Relaxed crystal structures

FeCo5Ga4 (P4/mmm), relaxed in r2SCAN:
{"group": "P4/mmm", "cell": {"a": 2.885, "c": 13.982}, "sites": [["Fe", "1a", 0, 0, 0], ["Co", "1d", 0.5, 0.5, 0.5], ["Co", "2h", 0.5, 0.5, 0.0969], ["Co", "2h", 0.5, 0.5, 0.2996], ["Ga", "2g", 0, 0, 0.1991], ["Ga", "2g", 0, 0, 0.3999]]}

FeCo5Ga4 (R-3m), relaxed in r2SCAN:
{"group": "R-3m", "cell": {"a": 4.026, "c": 24.775}, "sites": [["Fe", "3a", 0, 0, 0], ["Co", "6c", 0, 0, 0.1005], ["Co", "6c", 0, 0, 0.3], ["Co", "3b", 0, 0, 0.5], ["Ga", "6c", 0, 0, 0.2001], ["Ga", "6c", 0, 0, 0.3983]]}

Fe2Co2Ge (R-3m), relaxed in r2SCAN:
{"group": "R-3m", "cell": {"a": 4.012, "c": 24.747}, "sites": [["Fe", "3a", 0, 0, 0], ["Co", "6c", 0, 0, 0.0997], ["Fe", "6c", 0, 0, 0.2001], ["Co", "6c", 0, 0, 0.301], ["Ge", "6c", 0, 0, 0.4002], ["Fe", "3b", 0, 0, 0.5]]}
